Relaxed point defects in FePtNi (Pnma)

Each is one defect in a periodic cell, named by the atoms that it adds and removes. Nearby atoms may have rearranged, and its site needn't be the most stable one. Unless it was free, the lattice is the bulk crystal's, which may come from another functional.

One Fe vacancy (Fe23Ni24Pt24, net moment 97.2 μB), relaxed in r2SCAN:
71
Lattice="-5.2556 0 7.9562 0 0 15.9124 0 11.0242 0" pbc="T T T"
Pt -0.686 2.737 3.242
Pt -0.686 10.125 3.242
Pt -0.729 6.431 3.284
Ni -1.954 0.919 4.635
Ni -1.958 4.557 4.626
Ni -1.958 8.305 4.626
Fe -3.233 6.431 5.95
Fe -0.615 2.746 5.968
Fe -3.239 2.754 5.962
Fe -0.633 6.431 5.99
Fe -3.239 10.108 5.962
Fe -0.615 10.115 5.968
Ni -4.599 0.919 7.309
Pt -1.926 0.919 7.266
Ni -4.61 4.598 7.287
Pt -1.921 4.572 7.261
Ni -4.61 8.264 7.287
Pt -1.921 8.29 7.261
Ni -0.654 2.733 8.619
Ni -0.655 6.431 8.611
Ni -0.654 10.128 8.619
Pt -3.395 2.733 8.697
Pt -3.35 6.431 8.657
Pt -3.395 10.128 8.697
Fe -4.642 4.606 9.945
Fe -4.642 8.256 9.945
Fe -2.137 0.919 9.985
Fe -2.02 4.587 9.954
Fe -2.02 8.275 9.954
Pt -0.72 2.736 11.222
Pt -0.722 6.431 11.223
Pt -0.72 10.125 11.222
Ni -3.262 2.785 11.293
Ni -3.271 6.431 11.281
Ni -3.262 10.077 11.293
Pt -4.524 0.919 12.614
Ni -1.993 0.919 12.589
Ni -1.98 4.59 12.586
Ni -1.98 8.271 12.586
Pt -4.534 4.594 12.65
Pt -4.534 8.267 12.65
Fe -3.235 2.753 13.915
Fe -0.615 2.764 13.925
Fe -3.248 6.431 13.921
Fe -0.602 6.431 13.92
Fe -3.235 10.108 13.915
Fe -0.615 10.098 13.925
Ni -4.613 0.919 15.22
Pt -1.878 0.919 15.213
Pt -1.905 4.598 15.201
Pt -1.905 8.263 15.201
Ni -4.616 4.583 15.264
Ni -4.616 8.279 15.264
Pt -3.351 2.741 16.615
Ni -0.658 2.788 16.564
Pt -3.354 6.431 16.62
Ni -0.653 6.431 16.573
Pt -3.351 10.12 16.615
Ni -0.658 10.074 16.564
Fe -4.642 0.919 17.888
Fe -1.902 0.919 17.879
Fe -4.642 4.583 17.891
Fe -2.009 4.587 17.906
Fe -4.642 8.279 17.891
Fe -2.009 8.275 17.906
Ni -3.254 2.719 19.223
Ni -3.269 6.431 19.23
Ni -3.254 10.143 19.223
Pt -4.527 0.919 20.615
Pt -4.52 4.584 20.579
Pt -4.52 8.278 20.579
